Relaxed structures from a DFT study of the reaction P=O + HF → P(F)-OH of one molecule with one P=O bond in phosphosilicate glass with one P to eight Si (modelled as Si32P4O74)

They can include metastable forms, forms that only their symmetry keeps from distorting, and reference structures, such as a clean host or a free molecule. Many lattices were held, and may come from another functional. Learned potentials proposed many of the starting structures, and made any amorphous part.

A cell of the film after the reaction (1 F, 1 H, 74 O, 4 P and 32 Si atoms), relaxed in r2SCAN+rVV10:
112
Lattice="12.1253 0.0608 -0.2685 0.059 11.2453 0.1404 -0.2671 0.1407 11.6367" pbc="T T T"
O 10.664 3.064 -0.192
O 2.504 3.975 0.075
Si 10.974 7.186 0.076
O 3.08 10.468 0.101
Si 6.478 8.027 0.318
O 5.056 8.794 0.289
Si 9.12 9.671 0.285
O 7.175 2.03 0.542
F 12.005 4.729 0.576
O 7.647 9.095 0.644
O 5.43 0.087 0.697
H 11.084 2.93 0.674
Si 3.59 3.074 0.831
Si 4.418 10.128 0.923
O 0.922 0.19 1.241
O 6.356 6.846 1.403
O 9.729 10.288 1.636
O 2.848 1.913 1.671
O 11.009 7.045 1.692
O 4.396 4.02 1.857
Si 7.669 2.322 2.067
O 8.541 3.695 2.231
Si 1.59 1.165 2.349
O 4.096 9.884 2.475
O 8.627 1.162 2.628
O 1.689 6.628 2.61
O 0.437 2.201 2.824
O 6.331 2.584 2.973
Si 6.021 6.777 2.983
Si 9.257 10.906 3.053
Si 5.312 3.834 3.162
P 10.544 7.028 3.163
O 9.489 5.894 3.258
O 6.096 5.229 3.414
O 4.597 7.462 3.406
Si 9.255 4.304 3.548
O 2.145 0.378 3.617
O 10.722 3.677 3.72
O 7.185 7.601 3.731
O 10.084 8.286 3.711
O 7.997 10.159 3.707
P 1.179 6.008 3.81
Si 4.319 9.022 3.821
O 1.142 4.456 3.869
O 11.812 6.467 3.952
O 10.541 10.963 4.026
Si 0.129 3.178 4.069
O 4.373 3.577 4.452
Si 7.2 9.028 4.497
O 5.649 9.521 4.614
O 3.025 9.313 4.751
O 8.391 4.065 4.887
O 2.003 6.429 5.095
Si 2.248 10.707 5.077
Si 11.265 10.687 5.44
O 0.421 2.485 5.485
O 0.737 10.408 5.535
O 7.839 8.77 5.943
Si 4.587 3.9 6.02
O 3.013 0.28 6.057
O 10.892 0.778 6.164
O 6.119 4.314 6.293
Si 7.725 4.555 6.293
O 10.746 9.423 6.302
O 8.114 6.118 6.44
O 3.672 5.199 6.451
P 2.211 5.757 6.526
Si 11.77 2.069 6.565
O 4.071 2.622 6.83
O 1.166 4.816 6.892
Si 7.977 7.609 7.048
Si 3.864 1.056 7.172
O 10.794 3.177 7.205
O 5.308 0.388 7.387
O 2.34 7.027 7.418
O 8.282 3.686 7.536
O 0.707 1.522 7.929
O 6.624 7.616 7.907
Si 10.453 9.095 7.854
O 9.253 8.013 7.952
Si 9.615 3.205 8.321
O 7.716 11.181 8.431
O 3.118 0.959 8.611
O 11.72 8.45 8.615
O 10.182 10.471 8.647
Si 6.168 11.205 8.858
O 9.433 1.741 8.992
Si 2.77 7.186 9.004
O 4.326 7.465 9.017
Si 9.011 0.194 9.131
Si 1.8 1.768 9.07
O 2.131 3.332 9.218
Si 5.782 8.11 9.164
O 5.691 9.722 9.29
O 9.931 4.286 9.474
O 2.007 8.402 9.715
O 2.378 5.839 9.762
O 5.931 1.022 9.937
Si 1.694 4.482 10.248
O 0.065 4.593 10.225
Si 0.484 8.612 10.206
O 1.283 1.25 10.505
O 6.476 7.523 10.503
P 10.847 4.574 10.777
O 8.805 10.986 10.81
O 0.366 10.082 10.858
O 10.109 5.96 11.036
O 0.039 7.544 11.35
Si 5.611 1.499 11.447
O 4.372 2.552 11.419
O 9.739 8.567 11.36
Si 1.314 11.172 11.57

A cell of the film with the gas or its products, at a minimum along the reaction's path (1 F, 1 H, 74 O, 4 P and 32 Si atoms), relaxed in r2SCAN+rVV10:
112
Lattice="11.5615 0.1275 0.0346 0.1273 11.7925 -0.2104 0.0342 -0.2102 11.7808" pbc="T T T"
O 10.93 10.478 -0.145
O 9.371 8.38 0.226
O 4.936 10.456 0.231
O 9.957 3.639 0.324
O 1.842 10.717 0.832
O 3.654 3.728 1.303
O 11.011 6.624 1.256
O 1.53 5.268 1.52
Si 9.758 7.647 1.608
O 5.721 8.162 1.565
Si 5.095 9.658 1.594
Si 9.822 3.511 1.921
Si 3.031 4.981 2.141
O 3.888 6.346 2.06
O 8.591 6.725 2.201
O 8.37 4.088 2.315
P 0.238 5.679 2.312
O 3.655 9.487 2.304
Si 2.239 10.266 2.323
O 6.123 10.636 2.425
O 9.993 2.017 2.47
O 11.015 4.45 2.515
O 6.299 5.72 2.635
Si 5.277 6.968 2.596
O 10.145 8.69 2.741
O 10.59 11.258 2.747
Si 7.865 5.495 2.943
O 1.039 9.356 2.869
O 2.49 11.537 3.271
Si 11.079 9.825 3.352
Si 10.353 0.931 3.62
O 0.434 6.37 3.576
O 2.848 4.668 3.696
P 6.768 10.771 3.821
O 8.09 10.139 3.966
O 5.236 7.638 4.081
O 0.236 1.14 4.205
O 2.657 2.201 4.198
O 6.656 0.523 4.265
Si 1.812 0.864 4.477
O 8.153 5.412 4.53
O 9.214 0.987 4.781
Si 2.343 3.652 4.829
O 5.725 10.168 4.808
O 11.042 9.957 4.957
O 7.464 2.935 5.135
Si 7.712 1.351 5.23
O 0.79 3.735 5.247
Si 5.552 8.606 5.333
H 8.65 10.064 5.43
Si 8.31 4.244 5.652
O 9.853 3.813 5.787
O 1.804 9.097 5.764
O 2.028 0.487 6.033
O 2.855 6.579 6.136
O 6.872 8.147 6.12
O 3.189 3.933 6.171
O 4.327 8.713 6.349
Si 0.339 9.614 6.272
Si 11.287 3.473 6.444
F 8.828 10.133 6.384
Si 2.832 8.148 6.558
O 7.244 0.802 6.712
O 11.508 1.947 6.944
Si 3.521 5.318 6.918
O 5.128 5.42 6.939
O 7.677 4.81 7.017
O 11.35 8.562 7.237
O 0.402 10.979 7.161
Si 0.991 0.644 7.282
O 9.024 7.522 7.522
Si 7.5 8.013 7.609
O 11.558 4.407 7.726
O 8.821 2.318 7.899
Si 6.433 5.354 7.883
P 7.797 1.299 8.095
O 2.448 8.256 8.109
Si 10.37 7.91 8.31
O 2.949 5.3 8.412
O 6.702 6.849 8.411
O 7.36 9.325 8.507
O 1.836 1.036 8.614
O 8.167 0.006 8.859
O 6.547 1.84 8.896
O 10.988 6.592 8.984
O 6.193 4.424 9.18
Si 11.273 5.03 9.167
O 10.121 8.927 9.53
Si 7.543 10.59 9.456
Si 2.662 8.463 9.675
O 6.055 11.054 9.825
O 9.977 4.312 9.862
Si 2.481 5.473 9.936
O 4.147 9.087 9.879
Si 6.514 3.076 9.983
O 1.014 4.79 10.089
O 3.594 11.632 10.141
Si 2.234 0.868 10.175
O 1.53 9.454 10.244
O 10.054 1.746 10.259
O 2.498 7.024 10.389
Si 4.682 10.505 10.448
P 9.537 3.038 10.664
O 7.96 3.175 10.739
O 8.387 10.288 10.805
O 0.952 0.24 10.932
O 2.735 2.24 10.879
O 3.556 4.728 10.86
Si 9.739 9.412 11.014
O 5.345 2.804 11.066
Si 0.941 10.533 11.299
Si 3.833 3.27 11.477

A cell of the film with the gas or its products, at a minimum along the reaction's path (1 F, 1 H, 74 O, 4 P and 32 Si atoms), relaxed in r2SCAN+rVV10:
112
Lattice="11.5615 0.1275 0.0346 0.1273 11.7925 -0.2104 0.0342 -0.2102 11.7808" pbc="T T T"
O 5.144 10.601 0.271
O 10.016 3.515 0.362
O 9.378 8.466 0.358
O 1.536 10.931 0.941
O 3.64 3.745 1.338
O 11.051 6.739 1.363
O 1.519 5.302 1.581
Si 9.766 7.704 1.717
O 5.676 8.31 1.713
Si 5.004 9.803 1.662
Si 9.818 3.513 1.956
O 3.893 6.367 2.048
O 3.447 9.476 1.985
Si 3.034 5.009 2.17
O 8.358 4.119 2.272
O 8.62 6.75 2.277
Si 2.126 10.323 2.304
P 0.24 5.713 2.388
O 10.981 4.501 2.532
O 9.989 2.042 2.571
O 6.308 5.795 2.618
Si 5.252 7.026 2.625
O 7.693 10.108 2.591
O 5.567 10.873 2.739
O 10.052 8.756 2.913
H 8.574 9.806 2.881
Si 7.855 5.505 2.955
O 0.992 9.38 2.954
O 10.528 11.26 2.954
O 2.526 11.51 3.315
Si 11.076 9.839 3.538
Si 10.385 0.982 3.733
O 2.856 4.692 3.725
O 0.428 6.362 3.676
P 6.83 10.765 3.744
O 6.783 0.532 4.199
O 0.311 1.172 4.207
O 5.14 7.556 4.161
O 2.726 2.215 4.255
Si 1.88 0.871 4.501
O 8.147 5.37 4.536
O 5.985 9.99 4.821
F 8.178 10.542 4.766
O 9.311 1.091 4.938
Si 2.406 3.672 4.878
O 11.076 9.898 5.148
O 7.473 2.914 5.183
Si 7.749 1.326 5.263
O 0.86 3.739 5.341
Si 5.643 8.507 5.365
Si 8.32 4.223 5.68
O 9.879 3.824 5.81
O 1.93 9.14 5.886
O 2.065 0.478 6.055
O 6.958 7.899 6.073
O 3.31 3.996 6.174
O 2.935 6.642 6.272
Si 0.465 9.61 6.416
Si 11.304 3.459 6.483
O 4.48 8.729 6.451
O 7.225 0.793 6.74
Si 2.972 8.208 6.696
O 11.534 1.926 6.967
O 7.679 4.819 7.033
Si 3.545 5.339 7.024
O 5.135 5.481 7.219
Si 1.058 0.665 7.321
O 0.488 10.994 7.275
O 9.192 7.524 7.415
O 11.52 8.569 7.424
Si 7.645 7.942 7.535
O 11.522 4.353 7.798
O 8.766 2.35 7.941
Si 6.527 5.374 8.012
P 7.745 1.323 8.12
O 2.595 8.368 8.247
O 7.559 9.399 8.193
O 2.808 5.227 8.441
Si 10.451 7.856 8.368
O 6.915 6.866 8.505
O 1.953 1.095 8.608
O 8.125 0.044 8.906
O 6.489 1.861 8.921
O 11.001 6.525 9.06
Si 11.239 4.953 9.243
O 6.369 4.46 9.331
Si 7.508 10.523 9.331
O 10.08 8.818 9.596
O 5.965 10.824 9.615
Si 2.613 8.422 9.846
O 9.918 4.279 9.934
Si 2.404 5.394 9.982
Si 6.552 3.051 10.066
Si 2.284 0.837 10.174
O 10.14 1.714 10.216
O 0.962 4.669 10.183
O 4.083 8.965 10.245
O 3.592 11.545 10.165
O 2.357 6.942 10.427
O 1.457 9.389 10.421
Si 4.696 10.437 10.52
P 9.567 2.952 10.702
O 8.256 10.167 10.718
O 0.937 0.226 10.812
O 7.992 2.999 10.834
O 2.787 2.171 10.947
O 3.542 4.684 10.858
Si 9.657 9.411 11.025
O 5.367 2.809 11.133
Si 0.819 10.594 11.304
Si 3.844 3.249 11.523
O 10.81 10.406 11.556

A cell of the film after the reaction (1 F, 1 H, 74 O, 4 P and 32 Si atoms), relaxed in r2SCAN+rVV10:
112
Lattice="11.5615 0.1275 0.0346 0.1273 11.7925 -0.2104 0.0342 -0.2102 11.7808" pbc="T T T"
O 5.137 10.595 0.267
O 10.003 3.606 0.368
O 9.382 8.463 0.369
O 1.542 10.938 0.93
O 3.642 3.728 1.35
O 11.066 6.748 1.382
O 1.522 5.288 1.596
Si 9.771 7.702 1.728
O 5.675 8.306 1.706
Si 5.003 9.799 1.658
Si 9.822 3.533 1.966
O 3.897 6.359 2.044
O 3.445 9.468 1.977
Si 3.042 4.999 2.176
O 8.356 4.11 2.31
O 8.63 6.74 2.286
Si 2.128 10.322 2.292
P 0.252 5.72 2.406
O 10.013 2.049 2.542
O 10.976 4.52 2.562
O 6.312 5.799 2.628
Si 5.251 7.026 2.623
O 7.686 10.078 2.63
O 5.567 10.867 2.737
O 10.047 8.753 2.929
O 0.986 9.387 2.939
H 8.562 9.772 2.931
O 10.517 11.261 2.931
Si 7.855 5.505 2.974
O 2.537 11.504 3.305
Si 11.073 9.85 3.528
Si 10.387 0.984 3.709
O 2.879 4.689 3.736
O 0.456 6.373 3.69
P 6.816 10.764 3.76
O 6.772 0.534 4.204
O 0.314 1.154 4.194
O 2.727 2.209 4.245
O 5.131 7.565 4.155
Si 1.885 0.863 4.49
O 8.14 5.382 4.557
O 5.961 10.001 4.837
F 8.158 10.554 4.799
O 9.309 1.102 4.908
Si 2.401 3.663 4.872
O 11.077 9.927 5.137
O 7.473 2.917 5.185
Si 7.751 1.328 5.26
O 0.846 3.728 5.298
Si 5.627 8.509 5.367
Si 8.32 4.223 5.687
O 9.879 3.824 5.814
O 1.915 9.128 5.881
O 2.071 0.47 6.045
O 6.948 7.907 6.071
O 3.267 3.975 6.195
O 2.914 6.627 6.268
Si 0.456 9.617 6.41
Si 11.312 3.456 6.466
O 4.463 8.712 6.455
O 7.246 0.805 6.746
Si 2.953 8.193 6.691
O 11.544 1.923 6.952
Si 3.547 5.331 7.012
O 7.693 4.801 7.054
O 5.147 5.465 7.134
Si 1.068 0.665 7.311
O 0.497 10.996 7.275
O 9.17 7.509 7.427
O 11.486 8.582 7.41
Si 7.624 7.935 7.538
O 11.567 4.352 7.774
O 8.814 2.33 7.956
Si 6.506 5.363 7.986
P 7.78 1.316 8.128
O 2.569 8.351 8.242
O 7.541 9.384 8.21
Si 10.439 7.849 8.363
O 2.88 5.244 8.463
O 6.878 6.855 8.492
O 1.958 1.102 8.6
O 8.146 0.022 8.897
O 6.531 1.857 8.936
O 11.013 6.516 9.032
Si 11.267 4.949 9.218
O 6.298 4.451 9.299
Si 7.511 10.52 9.337
O 10.075 8.796 9.605
O 5.974 10.848 9.623
Si 2.616 8.428 9.839
O 9.952 4.256 9.899
Si 2.43 5.406 9.992
Si 6.542 3.064 10.061
Si 2.283 0.844 10.168
O 0.987 4.677 10.162
O 4.09 8.979 10.21
O 3.593 11.556 10.166
O 10.075 1.695 10.311
O 2.371 6.953 10.439
O 1.463 9.396 10.414
Si 4.699 10.448 10.513
P 9.553 2.981 10.723
O 8.257 10.159 10.724
O 0.933 0.231 10.799
O 7.979 3.091 10.835
O 2.779 2.179 10.944
O 3.545 4.693 10.893
Si 9.658 9.403 11.03
O 5.362 2.802 11.13
Si 0.819 10.599 11.295
Si 3.843 3.246 11.532
O 10.814 10.401 11.55

A cell of the film after the gas was taken out (74 O, 4 P and 32 Si atoms), relaxed in r2SCAN+rVV10:
110
Lattice="11.5615 0.1275 0.0346 0.1273 11.7925 -0.2104 0.0342 -0.2102 11.7808" pbc="T T T"
O 4.914 10.489 0.201
O 9.959 3.631 0.34
O 9.371 8.394 0.281
O 1.718 10.736 0.866
O 3.662 3.738 1.296
O 11.017 6.633 1.284
O 1.528 5.257 1.523
O 5.709 8.224 1.577
Si 5.024 9.7 1.579
Si 9.762 7.65 1.654
Si 9.811 3.512 1.937
O 3.89 6.362 2.033
Si 3.039 4.994 2.132
O 8.597 6.714 2.222
O 3.562 9.448 2.218
O 8.356 4.087 2.325
P 0.243 5.673 2.327
Si 2.18 10.274 2.334
O 9.982 2.014 2.479
O 11.005 4.45 2.529
O 5.91 10.759 2.453
O 6.292 5.756 2.631
Si 5.267 7.006 2.584
O 10.159 8.658 2.81
O 10.566 11.248 2.795
Si 7.849 5.496 2.954
O 1.009 9.397 2.98
O 2.525 11.55 3.253
Si 11.031 9.827 3.439
Si 10.358 0.935 3.631
O 0.459 6.348 3.596
O 2.869 4.68 3.689
O 8.05 10.133 3.698
P 6.751 10.79 3.757
O 5.199 7.665 4.072
O 0.26 1.148 4.174
O 2.682 2.212 4.199
O 6.67 0.537 4.28
Si 1.835 0.873 4.458
O 8.124 5.399 4.542
O 9.242 1.008 4.811
Si 2.374 3.665 4.827
O 5.786 10.18 4.831
O 10.977 9.948 5.055
Si 7.728 1.338 5.242
O 7.464 2.924 5.192
O 0.824 3.741 5.264
Si 5.572 8.623 5.316
Si 8.312 4.243 5.67
O 9.865 3.83 5.778
O 1.823 9.104 5.773
O 2.035 0.484 6.016
O 2.893 6.596 6.14
O 6.895 8.103 6.07
O 3.247 3.955 6.152
Si 0.371 9.616 6.309
Si 11.296 3.466 6.432
O 4.361 8.733 6.358
Si 2.866 8.163 6.565
O 7.314 0.758 6.734
O 11.498 1.928 6.906
Si 3.538 5.33 6.93
O 7.696 4.831 7.038
O 5.142 5.458 7.026
O 0.436 10.986 7.192
Si 1.007 0.657 7.269
O 11.406 8.58 7.309
O 9.082 7.554 7.423
Si 7.548 8.008 7.543
O 11.561 4.358 7.741
O 8.829 2.35 7.925
Si 6.473 5.383 7.927
P 7.813 1.321 8.112
O 2.464 8.262 8.113
Si 10.388 7.879 8.309
O 7.484 9.419 8.298
O 2.899 5.282 8.396
O 6.783 6.888 8.431
O 1.846 1.088 8.593
O 8.187 0.051 8.917
O 6.54 1.868 8.874
O 10.968 6.542 8.965
O 6.257 4.463 9.234
Si 11.261 4.985 9.173
Si 7.545 10.575 9.4
O 10.083 8.848 9.552
Si 2.637 8.436 9.688
O 6.031 10.965 9.731
O 9.96 4.287 9.873
Si 2.455 5.442 9.928
O 4.129 9.032 9.91
Si 6.529 3.079 9.996
Si 2.242 0.857 10.147
O 0.995 4.751 10.103
O 3.588 11.598 10.061
O 10.087 1.73 10.28
O 1.51 9.423 10.275
O 2.454 6.991 10.382
Si 4.666 10.472 10.412
P 9.547 3.011 10.685
O 7.969 3.117 10.764
O 3.55 4.702 10.832
O 8.325 10.211 10.766
O 0.956 0.22 10.884
O 2.755 2.202 10.894
Si 9.702 9.385 11.016
O 5.351 2.799 11.063
Si 0.896 10.534 11.285
Si 3.837 3.257 11.475
O 10.903 10.305 11.578

A cell of the film with the gas or its products, at a minimum along the reaction's path (1 F, 1 H, 74 O, 4 P and 32 Si atoms), relaxed in r2SCAN+rVV10:
112
Lattice="11.4814 -0.0971 -0.2241 -0.0976 11.6864 0.1578 -0.2229 0.1594 11.5289" pbc="T T T"
Si 5.203 0.996 -0.061
O 10.346 3.402 -0.1
O 9.079 8.302 -0.021
Si 3.538 8.169 0.19
O 7.745 3.567 0.269
Si 11.249 2.193 0.415
Si 9.15 4.339 0.471
O 10.257 0.893 0.589
O 8.378 10.783 0.889
O 2.171 0.141 1.075
P 5.905 7.065 1.089
O 6.541 8.379 1.135
O 3.097 9.431 1.06
O 1.486 4.858 1.203
O 4.336 7.123 1.179
O 0.415 8.174 1.35
O 5.487 1.012 1.531
O 10.691 10.342 1.533
P 9.595 11.42 1.637
O 9.43 4.766 1.984
O 0.415 2.697 2.092
Si 2.626 10.569 2.087
O 6.377 6.159 2.25
P 1.453 3.884 2.28
O 2.79 3.098 2.516
Si 0.084 9.265 2.477
O 9.362 0.164 2.844
F 8.095 2.27 2.831
H 8.593 1.435 2.93
O 5.281 3.932 2.894
Si 5.094 0.428 2.988
O 1.434 9.977 3
O 3.835 10.999 3.035
O 10.74 8.526 3.437
Si 6.204 5.113 3.496
Si 4.042 3.143 3.567
Si 9.209 4.803 3.578
O 1.055 4.473 3.676
O 4.504 1.641 3.896
O 6.226 11.38 3.872
O 7.657 4.652 3.957
O 9.665 6.253 4.121
O 10.143 3.683 4.275
Si 10.606 7.443 4.623
O 5.469 5.731 4.804
Si 0.227 3.722 4.875
O 3.562 3.97 4.867
O 0.787 2.205 4.976
O 3.064 6.651 5.142
O 7.986 9.833 5.153
Si 7 11.109 5.242
O 0.537 6.953 5.314
O 7.797 0.793 5.54
Si 4.034 5.407 5.494
O 9.986 8.235 5.872
O 1.917 9.015 5.898
O 10.344 0.898 5.966
Si 1.92 7.399 6.015
Si 0.446 1.275 6.27
O 0.463 4.425 6.313
Si 8.621 8.928 6.342
O 1.152 11.579 6.297
O 5.996 10.755 6.485
Si 8.909 1.345 6.55
O 3.597 10.898 6.676
O 8.745 2.932 6.751
O 7.601 7.746 6.777
Si 2.06 10.345 6.78
O 3.977 5.165 7.095
O 4.677 8.628 7.084
P 4.821 10.075 7.213
O 0.786 2.182 7.598
O 2.064 6.899 7.564
O 8.983 9.869 7.593
O 8.385 5.333 7.661
Si 0.53 3.788 7.821
O 8.801 0.679 8.033
Si 8.964 3.876 8.05
Si 7.702 6.75 8.04
Si 2.889 5.652 8.22
O 10.576 3.932 8.344
O 1.749 9.959 8.319
O 1.783 4.496 8.572
Si 9.471 11.007 8.611
O 11.074 11.233 8.555
O 6.249 6.542 8.697
O 4.98 10.594 8.679
O 8.666 7.493 9.104
O 8.109 3.258 9.29
O 3.797 5.993 9.532
Si 0.906 10.698 9.478
Si 5.38 5.821 9.836
O 1.946 0.161 9.939
O 5.731 4.252 9.884
O 9.175 10.63 10.13
Si 5.216 10.098 10.211
Si 6.902 3.256 10.377
O 10.92 7.169 10.383
O 6.78 9.784 10.352
Si 9.315 7.233 10.545
O 4.29 8.81 10.518
O 6.18 1.829 10.622
O 0.486 9.675 10.641
O 8.812 5.82 11.092
O 2.018 7.6 11.117
Si 8.169 9.882 11.142
Si 2.067 1.134 11.216
O 3.526 1.848 11.167
O 0.779 2.131 11.177
O 4.775 11.296 11.177
O 5.882 6.414 11.293
Si 0.536 8.198 11.306

A cell of the film after the reaction (1 F, 1 H, 74 O, 4 P and 32 Si atoms), relaxed in r2SCAN+rVV10:
112
Lattice="11.4814 -0.0971 -0.2241 -0.0976 11.6864 0.1578 -0.2229 0.1594 11.5289" pbc="T T T"
O 10.341 3.365 -0.118
Si 5.219 1.002 0.018
O 9.017 8.29 -0.015
Si 3.494 8.167 0.227
O 7.755 3.626 0.303
Si 11.32 2.21 0.39
Si 9.192 4.352 0.455
O 10.546 0.795 0.563
O 8.272 10.83 0.891
O 2.198 0.166 1.005
P 5.871 7.055 1.093
O 3.05 9.395 1.141
O 1.442 4.964 1.219
O 4.302 7.086 1.175
O 6.487 8.375 1.182
O 0.352 8.208 1.318
O 10.453 10.284 1.405
O 5.415 1.042 1.626
P 9.484 11.581 1.609
F 8.582 1.197 1.67
O 9.489 4.775 1.971
O 0.42 2.768 2.082
Si 2.528 10.59 2.079
O 6.351 6.12 2.233
P 1.431 3.969 2.275
Si -0.078 9.336 2.391
O 2.78 3.198 2.492
O 5.288 3.875 2.923
O 1.256 10.091 2.929
Si 4.968 0.426 3.055
O 3.708 11.009 3.08
O 9.716 11.527 3.181
O 10.672 8.504 3.374
H 9.372 0.562 3.502
Si 6.208 5.077 3.48
Si 3.993 3.164 3.58
Si 9.235 4.809 3.559
O 1.027 4.528 3.687
O 7.674 4.559 3.865
O 4.374 1.649 3.951
O 6.093 11.393 3.974
O 10.125 3.63 4.23
O 9.676 6.224 4.171
Si 10.597 7.475 4.595
O 5.503 5.703 4.803
Si 0.211 3.736 4.863
O 3.528 4.02 4.864
O 0.813 2.235 4.963
O 3.098 6.697 5.133
O 7.852 9.83 5.212
O 0.547 7.032 5.305
Si 6.932 11.151 5.311
O 7.88 0.812 5.423
Si 4.047 5.437 5.49
O 9.946 8.278 5.821
O 10.366 0.937 5.942
O 1.992 9.063 5.885
Si 1.943 7.448 5.995
Si 0.474 1.304 6.258
O 0.39 4.445 6.305
Si 8.572 8.91 6.345
O 1.172 11.608 6.284
Si 8.922 1.344 6.534
O 3.612 10.973 6.729
O 6.019 10.986 6.655
O 8.725 2.92 6.771
O 7.59 7.691 6.754
Si 2.085 10.385 6.783
O 3.981 5.194 7.089
O 4.81 8.758 7.131
P 4.848 10.205 7.314
O 2.085 6.941 7.544
O 0.799 2.21 7.585
O 8.959 9.829 7.605
O 8.375 5.31 7.68
Si 0.508 3.81 7.814
O 8.768 0.637 7.985
Si 7.672 6.723 8.039
Si 8.947 3.859 8.078
Si 2.884 5.68 8.208
O 1.734 9.99 8.308
O 10.562 3.913 8.36
O 1.761 4.536 8.54
O 11.041 11.234 8.546
Si 9.442 10.978 8.614
O 6.216 6.491 8.676
O 4.913 10.691 8.792
O 8.602 7.494 9.103
O 8.093 3.245 9.321
O 3.779 5.986 9.537
Si 0.902 10.75 9.465
Si 5.361 5.803 9.845
O 1.934 0.248 9.873
O 5.714 4.233 9.934
O 9.138 10.628 10.135
O 10.895 7.28 10.299
Si 5.197 10.118 10.297
Si 6.903 3.258 10.433
O 6.755 9.776 10.379
Si 9.297 7.266 10.526
O 4.249 8.839 10.569
O 6.221 1.823 10.728
O 0.533 9.751 10.659
O 3.578 1.871 11.146
O 8.883 5.822 11.069
O 1.981 7.617 11.119
Si 2.105 1.19 11.171
O 0.88 2.259 11.159
Si 8.146 9.899 11.184
O 5.876 6.439 11.28
Si 0.511 8.257 11.289
O 4.788 11.29 11.308

A cell of the film with the gas or its products, at a minimum along the reaction's path (1 F, 1 H, 74 O, 4 P and 32 Si atoms), relaxed in r2SCAN+rVV10:
112
Lattice="12.0731 -0.0934 -0.0073 -0.094 11.4388 0.0469 -0.0072 0.0464 11.8446" pbc="T T T"
O 0.351 0.661 0.117
O 3.008 1.017 0.106
Si 4.1 5.909 0.184
O 5.546 1.631 0.298
O 1.329 3.061 0.362
Si 8.539 10.162 0.424
O 9.861 11.062 0.355
Si 7.117 1.364 0.462
O 7.609 4.793 0.471
O 7.276 11.182 0.56
Si 1.584 1.488 0.671
O 9.962 2.719 0.791
Si 1.449 4.598 0.752
P 6.961 6.055 0.79
O 4.028 9.835 0.751
O 3.003 4.997 0.935
O 5.432 5.962 1.138
F 11.801 9.186 1.14
H 0.091 8.536 1.648
O 8.583 9.218 1.744
O 7.617 2.125 1.816
O 7.602 6.767 2.043
O 6.033 8.781 2.069
Si 9.128 2.594 2.184
O 0.696 4.807 2.201
Si 4.648 9.568 2.195
O 1.563 1.227 2.257
O 0.715 7.358 2.413
Si 7.498 8.334 2.538
O 9.352 3.978 3.024
O 4.89 10.99 2.959
P 0.539 6.074 3.092
O 3.655 8.655 3.114
O 9.646 1.432 3.174
Si 1.092 0.311 3.476
O 1.772 10.351 3.583
O 11.513 11.273 3.597
O 11.2 5.809 3.726
O 7.699 8.492 4.136
Si 10.244 0.373 4.212
Si 10.27 4.542 4.222
O 1.607 5.833 4.213
Si 2.784 9.35 4.3
O 9.124 10.62 4.584
Si 5.03 11.112 4.571
O 1.515 1.238 4.729
O 11.311 3.436 4.803
O 4.802 1.221 4.947
O 6.513 10.705 5.019
Si 7.856 9.797 5.117
O 1.993 8.258 5.194
O 3.86 10.179 5.217
O 3.985 6.613 5.363
Si 2.355 6.693 5.383
O 9.349 5.047 5.455
O 10.577 1.073 5.643
Si 11.184 2.485 6.128
O 5.088 3.32 6.165
Si 1.677 1.365 6.3
P 4.662 1.836 6.381
O 6.072 5.653 6.636
Si 4.976 6.829 6.646
O 3.134 1.971 6.653
O 5.786 8.204 6.713
O 8.026 9.389 6.685
O 1.827 6.044 6.769
O 0.541 2.357 6.857
O 7.627 3.578 6.851
Si 9.055 4.331 6.887
O 1.455 11.277 6.937
Si 6.148 4.125 7.128
O 10.195 3.217 7.167
O 5.404 1.15 7.43
Si 6.852 8.924 7.713
O 4.022 6.798 7.962
O 9.061 5.4 8.086
O 3.459 10.479 8.098
Si 2.659 5.941 8.164
O 6.092 10.146 8.44
P 1.973 10.885 8.363
O 3.118 4.434 8.532
O 5.727 4.017 8.677
O 1.207 9.56 8.689
O 7.403 7.95 8.893
Si 4.699 10.423 9.186
O 1.905 0.516 9.303
O 11.369 5.565 9.331
O 1.805 6.542 9.368
Si 4.361 4.104 9.542
Si 9.773 5.389 9.542
O 4.818 0.244 10.114
O 4.334 9.126 10.104
Si 0.423 6.425 10.187
Si 0.578 9.39 10.235
O 4.03 2.745 10.281
O 9.547 3.98 10.272
O 9.208 6.687 10.334
O 11.473 10.389 10.273
O 10.496 1.491 10.388
Si 8.022 7.782 10.382
O 11.995 7.842 10.406
O 4.508 5.316 10.61
O 8.426 9.238 10.958
Si 4.325 1.403 11.111
O 7.979 1.997 11.062
Si 9.492 2.589 11.069
Si 11.113 0.19 11.155
O 1.891 9.476 11.178
Si 3.404 8.968 11.415
O 6.933 7.176 11.469
O 0.699 5.61 11.55
O 3.461 7.418 11.856
